Relaxed structures: P6222 NbGe2(0001) on P-3c1 Mg4Ta2O9(0001)

1 cell of NbGe2(0001) on 1 of Mg4Ta2O9(0001), with [2-1-10] along [11-20]; the film is strained by +3.6% and +3.6% in the plane and −1.5% along its normal. The learned potential PET-MAD placed the film on the substrate, for up to three pairs of terminations. DFT then relaxed up to 6 Å on each side of the interface, with the rest of the substrate held and the rest of the film rigid, and the same atoms of each slab alone.

The interface (12 Ge, 12 Mg, 6 Nb, 27 O and 6 Ta atoms), relaxed in r2SCAN+rVV10:
63
Lattice="5.1353 0 0 -2.5676 4.4473 0 0 0 46.08" pbc="T T F"
Mg 0 2.961 6.581
O 1.677 0.121 6.969
O 4.188 1.387 6.966
O 1.836 2.927 6.969
Ta 2.567 4.443 7.799
Mg 2.567 1.479 8.331
O 0.747 1.298 9.285
O 3.316 3.148 9.287
O 1.068 4.444 9.285
Mg -0.001 2.964 10.153
Ta 0 0 10.779
O -0.748 1.55 11.599
O 1.6 3.025 11.599
O -0.851 4.32 11.599
Mg 2.568 1.482 12.552
Mg 0 2.965 13.003
O 3.419 0.127 13.957
O 0.968 1.423 13.957
O 3.316 2.897 13.957
Ta 0 0 14.766
Mg 2.568 1.482 15.435
O 1.486 0 16.268
O -0.743 1.287 16.268
O 1.825 3.161 16.268
Mg 0 2.965 17.101
Ta 0 0 17.769
O 0.748 1.55 18.579
O -1.6 3.025 18.579
O 0.851 4.32 18.579
Mg 2.568 1.482 19.532
Mg 0 2.965 19.983
O 1.716 0.127 20.936
O 4.167 1.423 20.936
O 1.819 2.897 20.936
Ta -2.56 4.444 21.749
Mg 2.559 1.478 22.404
O -1.785 3.127 23.181
O 3.663 0.041 23.286
O 0.716 1.252 23.279
Mg 0.047 2.973 24.04
Ta 2.576 4.343 24.771
O 1.708 2.793 25.305
O -0.825 4.156 25.416
O 4.483 1.106 26.144
Mg 2.491 1.293 26.231
Nb -0.429 1.151 28.364
Ge 2.059 2.804 28.428
Ge -0.394 3.955 28.403
Ge 0.905 0.435 30.573
Ge 3.388 1.864 30.563
Nb 0.861 3.376 30.746
Nb -1.716 3.372 32.849
Ge 3.389 0.461 32.885
Ge 0.885 1.841 32.887
Nb -0.432 1.149 35.104
Ge 2.143 2.615 35.104
Ge -0.433 4.129 35.103
Ge 0.86 0.45 37.311
Ge 3.423 1.854 37.308
Nb 0.856 3.374 37.313
Nb -1.711 3.37 39.36
Ge 3.478 0.475 39.571
Ge 0.814 1.84 39.568

The strained slab of P6222 NbGe2(0001) alone (12 Ge and 6 Nb atoms), relaxed in r2SCAN+rVV10:
18
Lattice="5.1353 0 0 -2.5676 4.4473 0 0 0 25.6" pbc="T T F"
Ge 0.191 3.669 6.833
Ge 2.591 2.929 7.141
Nb -0.545 1.121 7.358
Ge 0.909 0.4 9.374
Ge 3.34 1.861 9.475
Nb 0.839 3.38 9.496
Ge 3.359 0.413 11.695
Ge 0.825 1.837 11.657
Nb -1.757 3.375 11.679
Nb -0.48 1.142 13.912
Ge 2.095 2.608 13.911
Ge -0.481 4.122 13.911
Ge 0.812 0.443 16.119
Ge 3.375 1.846 16.116
Nb 0.808 3.367 16.121
Nb -1.758 3.363 18.167
Ge 3.43 0.468 18.378
Ge 0.767 1.833 18.376
